Relaxed crystal structures

SrSi (Immm), relaxed in r2SCAN+rVV10:
{"group": "Immm", "cell": {"a": 4.797, "b": 12.852, "c": 17.977}, "sites": [["Sr", "2a", 0, 0, 0], ["Sr", "2c", 0.5, 0.5, 0], ["Sr", "4g", 0, 0.292, 0], ["Sr", "4j", 0.5, 0, 0.3291], ["Sr", "8l", 0, 0.1661, 0.188], ["Si", "4j", 0.5, 0, 0.1426], ["Si", "8l", 0, 0.1792, 0.3708], ["Si", "8l", 0, 0.3443, 0.432]]}

Sc2Mg (Cmcm), relaxed in PBEsol:
{"group": "Cmcm", "cell": {"a": 3.31, "b": 16.37, "c": 5.091}, "sites": [["Sc", "4c", 0, 0.1039, 0.25], ["Sc", "4c", 0, 0.7738, 0.25], ["Mg", "4c", 0, 0.4387, 0.25]]}

Fe6Ge5 (C2/m), relaxed in r2SCAN+rVV10:
{"group": "C2/m", "cell": {"a": 9.812, "b": 7.906, "c": 7.746, "beta": 107.72}, "sites": [["Fe", "4e", 0.25, 0.25, 0], ["Fe", "4g", 0, 0.2513, 0], ["Fe", "4i", 0.0642, 0, 0.7733], ["Fe", "4i", 0.3867, 0, 0.5191], ["Fe", "8j", 0.1995, 0.2471, 0.3236], ["Ge", "4i", 0.1383, 0, 0.5017], ["Ge", "4i", 0.1515, 0, 0.1121], ["Ge", "4i", 0.3461, 0, 0.8852], ["Ge", "8j", 0.0599, 0.3029, 0.7126]]}

Fe5Si (P-3m1), relaxed in r2SCAN+rVV10:
{"group": "P-3m1", "cell": {"a": 3.996, "c": 4.934}, "sites": [["Fe", "1a", 0, 0, 0], ["Fe", "2d", "1/3", "2/3", 0.1761], ["Fe", "2d", "1/3", "2/3", 0.6751], ["Si", "1b", 0, 0, 0.5]]}

TaMn3 (P3m1), relaxed in r2SCAN+rVV10:
{"group": "P3m1", "cell": {"a": 4.917, "c": 7.897}, "sites": [["Ta", "1a", 0, 0, 0], ["Ta", "1a", 0, 0, 0.3638], ["Ta", "1b", "1/3", "2/3", 0.5081], ["Mn", "1b", "1/3", "2/3", 0.8675], ["Mn", "1c", "2/3", "1/3", 0.433], ["Mn", "1c", "2/3", "1/3", 0.9329], ["Mn", "3d", 0.4947, 0.5053, 0.1825], ["Mn", "3d", 0.839, 0.161, 0.6853]]}

LuSc2 (Cmcm), relaxed in r2SCAN+rVV10:
{"group": "Cmcm", "cell": {"a": 3.344, "b": 17.334, "c": 5.399}, "sites": [["Sc", "4c", 0, 0.1141, 0.25], ["Sc", "4c", 0, 0.776, 0.25], ["Lu", "4c", 0, 0.4429, 0.25]]}
